Relaxed structures from a DFT study of Al on Mo's site in free-standing monolayer 2H-MoSe2

They can include metastable forms and reference structures, such as a clean host or a free molecule. Learned potentials proposed many of the starting structures, and made any amorphous part.

A slab (AlMo35Se72, charge +2, net moment 1 μB), relaxed in r2SCAN+rVV10:
108
Lattice="19.822 0 0 -9.911 17.1663 0 0 0 19" pbc="T T F"
Se 3.322 1.918 7.842
Se 6.624 1.913 7.839
Se 9.913 1.912 7.836
Se 13.212 1.912 7.838
Se -1.656 4.813 7.818
Se 1.67 4.81 7.824
Se 4.969 4.78 7.839
Se 8.266 4.772 7.838
Se 11.563 4.77 7.843
Se 14.861 4.764 7.839
Se -3.31 7.632 7.844
Se 0.001 7.64 7.843
Se 3.31 7.64 7.837
Se 6.613 7.629 7.836
Se 9.913 7.629 7.843
Se 13.212 7.628 7.832
Se -4.957 10.484 7.844
Se -1.653 10.49 7.836
Se 1.647 10.489 7.838
Se 4.95 10.479 7.841
Se 8.262 10.486 7.837
Se 11.556 10.488 7.839
Se -6.57 13.325 7.818
Se -3.294 13.347 7.843
Se -0.004 13.348 7.838
Se 3.285 13.34 7.842
Se 6.556 13.308 7.814
Se -4.911 16.208 7.824
Se -1.64 16.213 7.836
Se 1.639 16.213 7.841
Se 4.892 16.19 7.814
Se 16.538 1.892 7.851
Se 0.004 1.961 7.856
Se 9.908 13.376 7.851
Se -8.213 16.189 7.857
Se 8.176 16.164 7.87
Al 0.01 0.005 9.482
Mo 3.396 0.001 9.496
Mo 6.628 0 9.499
Mo 9.909 0.008 9.5
Mo 13.206 0.002 9.5
Mo 1.699 2.941 9.496
Mo 4.975 2.872 9.499
Mo 8.27 2.867 9.5
Mo 11.564 2.857 9.5
Mo 14.867 2.856 9.5
Mo -1.671 2.961 9.499
Mo 0.002 5.727 9.499
Mo 3.315 5.74 9.5
Mo 6.618 5.728 9.5
Mo 9.912 5.722 9.5
Mo 13.218 5.729 9.5
Mo 16.515 5.716 9.5
Mo -1.655 8.59 9.501
Mo 1.657 8.587 9.5
Mo 4.962 8.577 9.5
Mo 8.256 8.586 9.5
Mo 11.571 8.583 9.5
Mo 14.853 8.575 9.501
Mo -3.299 11.438 9.5
Mo -0.004 11.442 9.501
Mo 3.296 11.436 9.501
Mo 6.605 11.435 9.5
Mo 9.907 11.446 9.5
Mo 13.208 11.445 9.5
Mo -8.182 14.237 9.498
Mo 8.16 14.215 9.5
Mo -4.951 14.304 9.499
Mo -1.646 14.308 9.5
Mo 1.641 14.303 9.501
Mo 4.942 14.297 9.5
Mo 6.481 17.125 9.499
Se 16.539 1.892 11.149
Se 0.004 1.952 11.129
Se 9.908 13.377 11.149
Se -8.22 16.194 11.129
Se 8.181 16.166 11.12
Se 3.32 1.917 11.152
Se 6.622 1.913 11.16
Se 9.913 1.912 11.164
Se 13.213 1.911 11.163
Se -1.655 4.812 11.18
Se 1.67 4.806 11.173
Se 4.968 4.779 11.16
Se 8.266 4.772 11.162
Se 11.563 4.77 11.158
Se 14.862 4.764 11.162
Se -3.31 7.631 11.157
Se 0.001 7.639 11.157
Se 3.31 7.639 11.164
Se 6.613 7.628 11.164
Se 9.913 7.629 11.158
Se 13.212 7.627 11.169
Se -4.957 10.484 11.157
Se -1.653 10.49 11.165
Se 1.647 10.488 11.163
Se 4.95 10.479 11.159
Se 8.262 10.486 11.163
Se 11.557 10.489 11.161
Se -6.571 13.327 11.181
Se -3.295 13.348 11.157
Se -0.004 13.348 11.163
Se 3.285 13.34 11.158
Se 6.556 13.308 11.186
Se -4.914 16.209 11.173
Se -1.641 16.213 11.164
Se 1.639 16.214 11.16
Se 4.893 16.19 11.186

A slab (AlMo35Se72, charge +2, net moment 1 μB), relaxed in r2SCAN+rVV10:
108
Lattice="19.822 0 0 -9.911 17.1663 0 0 0 19" pbc="T T F"
Se 6.606 1.909 7.839
Se 9.91 1.906 7.833
Se 13.215 1.909 7.839
Se -1.665 4.831 7.814
Se 1.664 4.83 7.814
Se 4.96 4.764 7.838
Se 8.26 4.763 7.843
Se 11.561 4.763 7.843
Se 14.861 4.764 7.837
Se -3.311 7.636 7.842
Se -0.001 7.647 7.842
Se 3.31 7.635 7.842
Se 6.61 7.621 7.837
Se 9.91 7.617 7.839
Se 13.211 7.621 7.837
Se -4.951 10.475 7.837
Se -1.652 10.491 7.838
Se 1.651 10.491 7.839
Se 4.95 10.475 7.838
Se 8.256 10.469 7.841
Se 11.565 10.469 7.841
Se -6.583 13.311 7.826
Se -3.296 13.341 7.843
Se -0.001 13.348 7.836
Se 3.294 13.341 7.844
Se 6.581 13.312 7.826
Se 9.91 13.326 7.845
Se -4.915 16.189 7.818
Se -1.647 16.212 7.844
Se 1.646 16.212 7.844
Se 4.914 16.189 7.818
Se 3.28 1.893 7.85
Se 16.541 1.893 7.85
Se 0 1.999 7.872
Se -8.218 16.18 7.859
Se 8.218 16.18 7.859
Mo 6.603 0.001 9.5
Mo 9.91 0.01 9.5
Mo 13.218 0.001 9.5
Mo 8.263 2.85 9.5
Mo 11.558 2.85 9.5
Mo 4.951 2.859 9.5
Mo 14.87 2.859 9.5
Mo -1.68 2.987 9.5
Mo 1.679 2.987 9.5
Mo -0.001 5.733 9.5
Mo 3.31 5.724 9.5
Mo 6.603 5.719 9.501
Mo 9.91 5.716 9.501
Mo 13.218 5.718 9.501
Mo 16.51 5.724 9.5
Mo -1.656 8.589 9.501
Mo 1.655 8.589 9.501
Mo 4.963 8.576 9.501
Mo 8.258 8.566 9.502
Mo 11.562 8.566 9.502
Mo 14.858 8.576 9.501
Mo -3.304 11.434 9.501
Mo -0.001 11.444 9.501
Mo 3.302 11.433 9.501
Mo 6.597 11.421 9.501
Mo 9.911 11.417 9.501
Mo 13.224 11.421 9.501
Mo 8.214 14.22 9.499
Mo 11.607 14.22 9.499
Mo -4.953 14.297 9.5
Mo -1.645 14.3 9.501
Mo 1.644 14.3 9.501
Mo 4.952 14.297 9.5
Mo -6.511 17.129 9.498
Mo 6.511 17.129 9.498
Al 9.911 17.149 9.486
Se 3.279 1.892 11.148
Se 16.542 1.892 11.148
Se 0 1.999 11.125
Se -8.222 16.183 11.131
Se 8.222 16.183 11.13
Se 6.605 1.909 11.162
Se 9.911 1.906 11.168
Se 13.216 1.909 11.161
Se -1.665 4.829 11.186
Se 1.663 4.83 11.186
Se 4.96 4.763 11.163
Se 8.26 4.762 11.158
Se 11.561 4.762 11.158
Se 14.861 4.763 11.163
Se -3.311 7.635 11.16
Se -0.001 7.647 11.158
Se 3.31 7.635 11.16
Se 6.61 7.621 11.165
Se 9.91 7.617 11.164
Se 13.211 7.621 11.165
Se -4.951 10.476 11.165
Se -1.652 10.492 11.163
Se 1.651 10.491 11.163
Se 4.95 10.476 11.165
Se 8.256 10.47 11.162
Se 11.565 10.47 11.162
Se -6.583 13.313 11.174
Se -3.296 13.342 11.157
Se -0.001 13.348 11.165
Se 3.295 13.341 11.157
Se 6.582 13.313 11.175
Se 9.91 13.328 11.155
Se -4.917 16.189 11.18
Se -1.648 16.212 11.157
Se 1.647 16.212 11.157
Se 4.916 16.189 11.18

A slab (AlMo35Se72, charge +2, net moment 3 μB), relaxed in r2SCAN+rVV10:
108
Lattice="19.822 0 0 -9.911 17.1663 0 0 0 19" pbc="T T F"
Se 3.309 1.909 7.848
Se 6.613 1.906 7.839
Se 9.914 1.904 7.84
Se 13.219 1.902 7.84
Se -1.656 4.821 7.807
Se 1.664 4.814 7.825
Se 4.964 4.771 7.844
Se 8.262 4.76 7.839
Se 11.563 4.763 7.846
Se 14.87 4.759 7.838
Se -3.31 7.632 7.844
Se 0.002 7.644 7.842
Se 3.307 7.637 7.833
Se 6.607 7.624 7.84
Se 9.915 7.622 7.838
Se 13.213 7.62 7.838
Se -4.951 10.483 7.839
Se -1.655 10.489 7.837
Se 1.645 10.49 7.84
Se 4.947 10.476 7.833
Se 8.256 10.475 7.842
Se 11.564 10.48 7.835
Se -6.59 13.328 7.83
Se -3.301 13.347 7.84
Se -0.004 13.348 7.838
Se 3.288 13.337 7.844
Se 6.57 13.313 7.823
Se 9.907 13.341 7.848
Se -4.93 16.204 7.833
Se -1.647 16.205 7.841
Se 1.642 16.21 7.845
Se 4.903 16.183 7.809
Se 16.549 1.885 7.86
Se 0.003 1.975 7.867
Se -8.25 16.202 7.861
Se 8.198 16.171 7.87
Mo 6.623 -0.001 9.503
Mo 9.906 0.002 9.503
Al 19.813 0.001 9.508
Mo 11.567 2.85 9.502
Mo 4.967 2.862 9.503
Mo 8.263 2.855 9.503
Mo 14.867 2.857 9.5
Mo -1.658 2.984 9.497
Mo 1.698 2.951 9.5
Mo -3.299 5.716 9.501
Mo -0.008 5.734 9.5
Mo 3.309 5.744 9.501
Mo 6.617 5.721 9.502
Mo 9.907 5.719 9.501
Mo 13.225 5.716 9.501
Mo -1.653 8.589 9.501
Mo 1.66 8.586 9.501
Mo 4.95 8.581 9.501
Mo 8.262 8.568 9.5
Mo 11.565 8.578 9.5
Mo 14.857 8.579 9.501
Mo -3.3 11.442 9.501
Mo -0.008 11.444 9.501
Mo 3.302 11.428 9.501
Mo 6.588 11.424 9.5
Mo 9.913 11.426 9.5
Mo 13.219 11.425 9.5
Mo -8.219 14.247 9.503
Mo 8.199 14.211 9.502
Mo -4.95 14.296 9.502
Mo -1.651 14.297 9.502
Mo 1.642 14.299 9.502
Mo 4.939 14.299 9.501
Mo 6.493 17.104 9.498
Mo -6.542 17.155 9.504
Mo 3.307 17.157 9.502
Se 16.55 1.885 11.137
Se 0.001 1.972 11.132
Se -8.245 16.199 11.148
Se 8.197 16.168 11.136
Se 3.308 1.91 11.157
Se 6.613 1.906 11.167
Se 9.914 1.905 11.166
Se 13.221 1.903 11.164
Se -1.655 4.819 11.191
Se 1.663 4.814 11.176
Se 4.964 4.773 11.16
Se 8.262 4.762 11.164
Se 11.563 4.764 11.157
Se 14.87 4.759 11.164
Se -3.31 7.632 11.157
Se 0.002 7.643 11.159
Se 3.307 7.637 11.168
Se 6.607 7.626 11.161
Se 9.915 7.623 11.162
Se 13.213 7.621 11.163
Se -4.951 10.483 11.162
Se -1.655 10.489 11.165
Se 1.645 10.49 11.161
Se 4.948 10.476 11.167
Se 8.256 10.474 11.158
Se 11.564 10.48 11.164
Se -6.59 13.325 11.173
Se -3.301 13.345 11.163
Se -0.004 13.346 11.166
Se 3.289 13.336 11.158
Se 6.569 13.311 11.178
Se 9.907 13.338 11.155
Se -4.928 16.203 11.173
Se -1.647 16.205 11.165
Se 1.643 16.21 11.16
Se 4.907 16.183 11.193

A slab (AlMo35Se72, net moment 3 μB), relaxed in r2SCAN+rVV10:
108
Lattice="19.822 0 0 -9.911 17.1663 0 0 0 19" pbc="T T F"
Se 6.613 1.908 7.843
Se 9.911 1.909 7.841
Se 13.21 1.908 7.842
Se -1.659 4.814 7.822
Se 1.661 4.814 7.823
Se 4.959 4.772 7.843
Se 8.26 4.769 7.844
Se 11.562 4.769 7.843
Se 14.864 4.772 7.842
Se -3.306 7.639 7.84
Se 0.001 7.644 7.844
Se 3.307 7.639 7.841
Se 6.609 7.629 7.841
Se 9.911 7.628 7.844
Se 13.214 7.629 7.841
Se -4.948 10.483 7.84
Se -1.649 10.492 7.839
Se 1.65 10.492 7.839
Se 4.949 10.482 7.841
Se 8.258 10.486 7.843
Se 11.565 10.486 7.843
Se -6.571 13.322 7.823
Se -3.291 13.344 7.844
Se 0 13.348 7.839
Se 3.292 13.344 7.844
Se 6.572 13.321 7.823
Se -4.911 16.196 7.823
Se -1.641 16.21 7.84
Se 1.642 16.21 7.84
Se 4.912 16.196 7.822
Se 3.3 1.905 7.857
Se 16.523 1.904 7.857
Se 0.001 1.957 7.87
Se 9.911 13.356 7.857
Se -8.216 16.188 7.87
Se 8.217 16.188 7.87
Al 0 0 9.499
Mo 9.911 0.002 9.5
Mo 4.965 2.866 9.5
Mo 8.263 2.86 9.5
Mo 11.56 2.86 9.5
Mo 14.858 2.866 9.5
Mo -1.678 2.959 9.5
Mo 1.679 2.959 9.5
Mo -3.306 5.738 9.5
Mo 0.001 5.737 9.5
Mo 3.307 5.739 9.501
Mo 6.608 5.725 9.501
Mo 9.911 5.722 9.5
Mo 13.215 5.725 9.5
Mo -4.957 8.582 9.5
Mo -1.654 8.591 9.5
Mo 1.655 8.591 9.5
Mo 4.957 8.582 9.501
Mo 8.257 8.581 9.501
Mo 11.566 8.581 9.5
Mo -6.594 11.434 9.5
Mo -3.297 11.438 9.5
Mo 0 11.444 9.5
Mo 3.298 11.438 9.5
Mo 6.595 11.433 9.5
Mo 9.911 11.433 9.5
Mo -8.187 14.233 9.5
Mo 8.188 14.233 9.5
Mo -4.942 14.298 9.5
Mo -1.643 14.303 9.5
Mo 1.644 14.303 9.5
Mo 4.943 14.298 9.5
Mo -6.509 17.14 9.5
Mo 6.51 17.14 9.5
Mo -3.288 17.16 9.5
Mo 3.289 17.16 9.5
Se 3.3 1.905 11.143
Se 16.523 1.905 11.143
Se 0 1.956 11.13
Se 9.911 13.356 11.144
Se -8.217 16.188 11.129
Se 8.217 16.188 11.13
Se 6.613 1.907 11.158
Se 9.912 1.908 11.159
Se 13.21 1.907 11.157
Se -1.659 4.814 11.177
Se 1.66 4.814 11.178
Se 4.959 4.772 11.158
Se 8.261 4.769 11.157
Se 11.563 4.769 11.157
Se 14.864 4.772 11.158
Se -3.306 7.639 11.16
Se 0 7.644 11.156
Se 3.307 7.639 11.16
Se 6.609 7.629 11.16
Se 9.912 7.628 11.157
Se 13.214 7.629 11.159
Se -4.948 10.483 11.16
Se -1.649 10.492 11.161
Se 1.649 10.492 11.161
Se 4.949 10.483 11.16
Se 8.258 10.486 11.158
Se 11.565 10.486 11.158
Se -6.571 13.322 11.178
Se -3.291 13.344 11.156
Se 0.001 13.348 11.161
Se 3.292 13.344 11.156
Se 6.572 13.322 11.177
Se -4.911 16.196 11.178
Se -1.641 16.21 11.16
Se 1.642 16.21 11.159
Se 4.912 16.196 11.177

A slab (AlMo35Se72, net moment 1 μB), relaxed in r2SCAN+rVV10:
108
Lattice="19.822 0 0 -9.911 17.1663 0 0 0 19" pbc="T T F"
Se 6.613 1.908 7.843
Se 9.911 1.909 7.841
Se 13.209 1.908 7.842
Se -1.659 4.814 7.823
Se 1.66 4.814 7.823
Se 4.959 4.772 7.843
Se 8.26 4.769 7.844
Se 11.562 4.769 7.843
Se 14.864 4.773 7.842
Se -3.306 7.64 7.84
Se 0.001 7.644 7.844
Se 3.307 7.64 7.84
Se 6.609 7.629 7.841
Se 9.911 7.629 7.843
Se 13.214 7.629 7.841
Se -4.947 10.483 7.84
Se -1.648 10.492 7.839
Se 1.65 10.492 7.839
Se 4.949 10.483 7.84
Se 8.258 10.486 7.842
Se 11.566 10.486 7.842
Se -6.57 13.322 7.823
Se -3.29 13.344 7.844
Se 0.001 13.348 7.839
Se 3.292 13.344 7.844
Se 6.573 13.322 7.822
Se -4.91 16.196 7.823
Se -1.64 16.21 7.84
Se 1.642 16.21 7.839
Se 4.913 16.197 7.822
Se 3.301 1.905 7.857
Se 16.521 1.906 7.855
Se 0.001 1.955 7.871
Se 9.912 13.356 7.856
Se -8.213 16.187 7.87
Se 8.219 16.19 7.871
Al 0.002 -0.001 9.5
Mo 9.912 0.002 9.5
Mo 4.965 2.866 9.501
Mo 8.263 2.86 9.5
Mo 11.56 2.861 9.5
Mo 14.858 2.866 9.499
Mo -1.683 2.957 9.5
Mo 1.681 2.959 9.5
Mo -3.306 5.739 9.5
Mo 0.001 5.737 9.5
Mo 3.307 5.739 9.501
Mo 6.608 5.725 9.501
Mo 9.911 5.722 9.5
Mo 13.214 5.726 9.5
Mo -4.956 8.582 9.5
Mo -1.653 8.592 9.5
Mo 1.655 8.592 9.5
Mo 4.958 8.582 9.5
Mo 8.257 8.581 9.5
Mo 11.566 8.581 9.5
Mo -6.593 11.433 9.5
Mo -3.296 11.438 9.5
Mo 0.001 11.444 9.5
Mo 3.299 11.438 9.5
Mo 6.595 11.434 9.5
Mo 9.912 11.434 9.5
Mo -8.187 14.233 9.5
Mo 8.189 14.232 9.5
Mo -4.94 14.297 9.5
Mo -1.642 14.303 9.5
Mo 1.644 14.303 9.499
Mo 4.944 14.298 9.499
Mo -6.508 17.141 9.5
Mo 6.509 17.145 9.499
Mo -3.286 17.16 9.5
Mo 3.288 17.16 9.499
Se 3.3 1.905 11.144
Se 16.521 1.906 11.144
Se 0 1.954 11.129
Se 9.912 13.356 11.144
Se -8.214 16.187 11.13
Se 8.218 16.19 11.129
Se 6.613 1.908 11.158
Se 9.912 1.909 11.159
Se 13.21 1.908 11.157
Se -1.659 4.814 11.177
Se 1.66 4.814 11.178
Se 4.959 4.773 11.158
Se 8.261 4.769 11.157
Se 11.562 4.769 11.156
Se 14.864 4.773 11.157
Se -3.306 7.64 11.16
Se 0.001 7.644 11.156
Se 3.307 7.64 11.16
Se 6.609 7.629 11.159
Se 9.912 7.629 11.157
Se 13.214 7.629 11.159
Se -4.947 10.483 11.16
Se -1.648 10.492 11.161
Se 1.65 10.492 11.161
Se 4.949 10.483 11.16
Se 8.258 10.486 11.158
Se 11.566 10.486 11.158
Se -6.57 13.322 11.177
Se -3.289 13.344 11.156
Se 0.001 13.348 11.16
Se 3.292 13.345 11.155
Se 6.572 13.322 11.177
Se -4.91 16.196 11.177
Se -1.64 16.21 11.16
Se 1.642 16.21 11.159
Se 4.913 16.197 11.176

A slab (AlMo35Se72, charge +1, net moment 2 μB), relaxed in r2SCAN+rVV10:
108
Lattice="19.822 0 0 -9.911 17.1663 0 0 0 19" pbc="T T F"
Se 3.311 1.914 7.849
Se 6.618 1.91 7.841
Se 9.914 1.909 7.838
Se 13.22 1.909 7.84
Se -1.655 4.826 7.814
Se 1.669 4.82 7.823
Se 4.965 4.776 7.842
Se 8.265 4.768 7.841
Se 11.567 4.766 7.844
Se 14.868 4.763 7.84
Se -3.308 7.636 7.843
Se 0.002 7.646 7.843
Se 3.31 7.642 7.838
Se 6.612 7.626 7.84
Se 9.913 7.624 7.841
Se 13.215 7.626 7.838
Se -4.952 10.484 7.84
Se -1.652 10.494 7.838
Se 1.649 10.492 7.84
Se 4.948 10.478 7.838
Se 8.257 10.478 7.841
Se 11.566 10.48 7.841
Se -6.586 13.33 7.828
Se -3.299 13.348 7.845
Se -0.004 13.349 7.838
Se 3.29 13.341 7.843
Se 6.572 13.311 7.823
Se 9.909 13.341 7.849
Se -4.926 16.205 7.827
Se -1.645 16.213 7.84
Se 1.644 16.212 7.843
Se 4.904 16.186 7.814
Se 16.552 1.889 7.861
Se 0.004 1.98 7.868
Se -8.243 16.202 7.862
Se 8.199 16.173 7.867
Mo 6.618 -0.002 9.501
Mo 9.91 0.006 9.5
Al 19.817 0.003 9.494
Mo 4.97 2.869 9.501
Mo 8.268 2.861 9.5
Mo 11.567 2.854 9.5
Mo 14.872 2.857 9.5
Mo -1.658 2.985 9.501
Mo 1.699 2.96 9.5
Mo -3.303 5.724 9.5
Mo 0.001 5.736 9.5
Mo 3.313 5.744 9.501
Mo 6.613 5.724 9.501
Mo 9.914 5.72 9.5
Mo 13.223 5.722 9.5
Mo -1.653 8.593 9.5
Mo 1.657 8.59 9.5
Mo 4.959 8.581 9.5
Mo 8.26 8.576 9.5
Mo 11.567 8.575 9.5
Mo 14.861 8.58 9.5
Mo -6.601 11.435 9.5
Mo -3.302 11.439 9.5
Mo -0.002 11.445 9.5
Mo 3.3 11.436 9.5
Mo 6.593 11.425 9.5
Mo 9.911 11.427 9.5
Mo -8.216 14.242 9.5
Mo 8.198 14.215 9.5
Mo -4.953 14.304 9.5
Mo -1.647 14.305 9.5
Mo 1.642 14.301 9.5
Mo 4.943 14.297 9.5
Mo 6.497 17.109 9.499
Mo -6.531 17.159 9.5
Mo 3.302 17.165 9.5
Se 16.551 1.888 11.139
Se 0.004 1.978 11.13
Se -8.244 16.204 11.136
Se 8.201 16.174 11.129
Se 3.31 1.915 11.152
Se 6.618 1.91 11.16
Se 9.915 1.909 11.162
Se 13.22 1.908 11.16
Se -1.655 4.827 11.186
Se 1.668 4.819 11.177
Se 4.965 4.776 11.16
Se 8.265 4.768 11.159
Se 11.567 4.766 11.156
Se 14.868 4.763 11.16
Se -3.308 7.636 11.157
Se 0.002 7.647 11.157
Se 3.31 7.642 11.163
Se 6.612 7.627 11.161
Se 9.914 7.624 11.159
Se 13.215 7.625 11.162
Se -4.952 10.484 11.16
Se -1.652 10.494 11.162
Se 1.649 10.492 11.16
Se 4.948 10.479 11.163
Se 8.257 10.478 11.16
Se 11.566 10.48 11.16
Se -6.586 13.33 11.173
Se -3.298 13.348 11.156
Se -0.003 13.349 11.162
Se 3.29 13.341 11.157
Se 6.572 13.312 11.177
Se 9.908 13.341 11.152
Se -4.926 16.205 11.174
Se -1.645 16.212 11.16
Se 1.644 16.212 11.156
Se 4.904 16.186 11.185

A slab (AlMo35Se72, charge +1), relaxed in r2SCAN+rVV10:
108
Lattice="19.822 0 0 -9.911 17.1663 0 0 0 19" pbc="T T F"
Se 8.037 16.084 7.64
Se 6.519 13.261 7.707
Se 4.833 16.18 7.707
Se 9.902 1.913 7.812
Se 13.209 1.919 7.78
Se 16.568 1.929 7.784
Se -1.628 4.796 7.835
Se 8.26 4.768 7.82
Se 11.564 4.773 7.801
Se 14.875 4.776 7.795
Se -3.297 7.631 7.816
Se 0.01 7.619 7.837
Se 3.302 7.613 7.827
Se 6.608 7.617 7.811
Se 9.916 7.627 7.801
Se 13.219 7.631 7.797
Se -4.95 10.494 7.816
Se -1.655 10.488 7.815
Se 1.636 10.472 7.808
Se 4.935 10.457 7.79
Se 8.267 10.479 7.78
Se 11.574 10.493 7.795
Se -0.023 13.346 7.808
Se 3.254 13.322 7.771
Se -6.571 13.358 7.835
Se -3.307 13.364 7.837
Se 9.955 13.384 7.783
Se -1.666 16.218 7.827
Se 1.613 16.211 7.79
Se 3.315 1.913 7.915
Se 6.606 1.914 7.859
Se 1.671 4.733 7.895
Se 4.961 4.762 7.859
Se -4.975 16.246 7.894
Se -0.009 1.831 8.045
Se -8.329 16.241 8.044
Mo 8.153 14.242 9.32
Mo 6.501 17.106 9.32
Mo 13.196 -0.001 9.429
Mo 14.872 2.857 9.436
Mo 3.294 11.434 9.45
Mo 6.598 11.427 9.429
Mo 9.911 11.45 9.436
Mo 1.639 14.301 9.45
Mo 4.925 14.287 9.397
Mo 6.635 0.004 9.516
Mo 9.91 0.004 9.471
Mo 4.981 2.875 9.544
Mo 8.277 2.871 9.49
Mo 11.57 2.86 9.455
Mo -1.651 2.956 9.533
Mo 0.004 5.733 9.521
Mo 3.322 5.743 9.516
Mo 6.626 5.731 9.49
Mo 9.918 5.726 9.465
Mo 13.222 5.725 9.457
Mo 16.515 5.722 9.475
Mo -1.649 8.587 9.48
Mo 1.658 8.584 9.485
Mo 4.959 8.579 9.471
Mo 8.262 8.589 9.455
Mo 11.57 8.587 9.457
Mo 14.861 8.58 9.466
Mo -3.298 11.443 9.48
Mo -0.004 11.441 9.471
Mo 13.213 11.441 9.475
Mo -8.175 14.257 9.533
Mo -4.944 14.303 9.52
Mo -1.647 14.31 9.485
Mo 3.362 0.058 9.615
Mo 1.732 2.881 9.616
Al 0.354 0.203 9.936
Se 8.26 16.212 10.914
Se 16.523 1.84 11.065
Se 9.936 1.911 11.132
Se 13.227 1.901 11.1
Se 14.859 4.749 11.117
Se 8.285 4.782 11.143
Se 11.573 4.768 11.116
Se -3.314 7.636 11.129
Se 6.624 7.648 11.132
Se 9.916 7.637 11.116
Se 13.211 7.627 11.122
Se -4.955 10.477 11.129
Se -1.648 10.492 11.139
Se 1.656 10.5 11.129
Se 4.958 10.497 11.11
Se 8.261 10.503 11.1
Se 11.543 10.493 11.117
Se 0.011 13.349 11.129
Se 3.303 13.35 11.092
Se 6.581 13.351 11.063
Se 9.856 13.389 11.065
Se 1.659 16.21 11.11
Se 4.943 16.189 11.062
Se 6.658 1.917 11.175
Se -1.678 4.838 11.182
Se 1.685 4.833 11.205
Se 4.99 4.806 11.175
Se 0.003 7.657 11.154
Se 3.319 7.659 11.155
Se -6.56 13.293 11.182
Se -3.278 13.339 11.154
Se -4.883 16.208 11.206
Se -1.618 16.21 11.155
Se 3.381 1.951 11.27
Se -0.019 2.11 11.36
Se -8.092 16.093 11.36

A slab (AlMo35Se72, charge +1, net moment 4 μB), relaxed in r2SCAN+rVV10:
108
Lattice="19.822 0 0 -9.911 17.1663 0 0 0 19" pbc="T T F"
Se 6.608 1.902 7.841
Se 9.907 1.907 7.841
Se 13.211 1.905 7.838
Se -1.659 4.811 7.824
Se 1.656 4.81 7.816
Se 4.952 4.771 7.84
Se 8.26 4.769 7.843
Se 11.561 4.764 7.841
Se 14.861 4.77 7.843
Se -3.309 7.636 7.836
Se -0.006 7.642 7.843
Se 3.304 7.638 7.84
Se 6.606 7.626 7.842
Se 9.906 7.629 7.841
Se 13.214 7.628 7.841
Se -4.953 10.481 7.837
Se -1.651 10.49 7.84
Se 1.646 10.488 7.838
Se 4.942 10.483 7.838
Se 8.255 10.488 7.838
Se 11.562 10.484 7.843
Se -6.574 13.323 7.824
Se -3.295 13.339 7.843
Se -0.005 13.347 7.838
Se 3.288 13.342 7.839
Se 6.57 13.319 7.825
Se -4.917 16.194 7.816
Se -1.644 16.209 7.84
Se 1.639 16.204 7.838
Se 4.909 16.195 7.825
Se 3.297 1.903 7.857
Se 16.521 1.901 7.854
Se -0.002 1.955 7.866
Se 9.907 13.356 7.855
Se -8.218 16.186 7.866
Se 8.214 16.186 7.863
Mo 4.965 2.866 9.5
Mo 8.256 2.86 9.5
Mo 11.562 2.855 9.5
Mo 14.856 2.861 9.5
Mo -1.682 2.951 9.499
Mo 1.676 2.961 9.5
Mo -3.307 5.739 9.5
Mo 0.004 5.736 9.5
Mo 3.298 5.734 9.5
Mo 6.604 5.719 9.5
Mo 9.913 5.722 9.5
Mo 13.207 5.723 9.5
Mo -4.954 8.583 9.5
Mo -1.662 8.588 9.501
Mo 1.65 8.586 9.501
Mo 4.955 8.583 9.5
Mo 8.254 8.586 9.5
Mo 11.56 8.575 9.5
Mo -6.594 11.433 9.5
Mo -3.304 11.432 9.5
Mo 0 11.443 9.5
Mo 3.292 11.44 9.5
Mo 6.591 11.425 9.5
Mo 9.906 11.434 9.5
Mo -8.195 14.232 9.499
Mo 8.187 14.238 9.5
Mo -4.941 14.3 9.5
Mo -1.649 14.302 9.5
Mo 1.642 14.297 9.5
Mo 4.935 14.292 9.5
Mo -6.508 17.137 9.5
Mo 6.514 17.137 9.5
Mo -3.296 17.153 9.5
Mo 0 17.164 9.5
Mo 3.278 17.161 9.5
Al 9.909 17.164 9.496
Se 3.297 1.903 11.143
Se 16.521 1.901 11.145
Se -0.002 1.951 11.129
Se 9.907 13.356 11.145
Se -8.221 16.188 11.13
Se 8.215 16.187 11.135
Se 6.608 1.902 11.16
Se 9.907 1.907 11.159
Se 13.211 1.905 11.162
Se -1.659 4.81 11.175
Se 1.656 4.809 11.184
Se 4.952 4.77 11.16
Se 8.26 4.768 11.158
Se 11.561 4.763 11.159
Se 14.861 4.77 11.157
Se -3.309 7.635 11.164
Se -0.006 7.642 11.158
Se 3.304 7.637 11.161
Se 6.606 7.626 11.159
Se 9.906 7.629 11.159
Se 13.214 7.628 11.16
Se -4.953 10.481 11.164
Se -1.651 10.49 11.161
Se 1.646 10.488 11.162
Se 4.942 10.483 11.162
Se 8.255 10.488 11.163
Se 11.562 10.484 11.157
Se -6.575 13.324 11.176
Se -3.295 13.34 11.157
Se -0.005 13.347 11.162
Se 3.288 13.342 11.161
Se 6.57 13.319 11.175
Se -4.918 16.194 11.184
Se -1.644 16.209 11.161
Se 1.639 16.204 11.162
Se 4.909 16.196 11.174
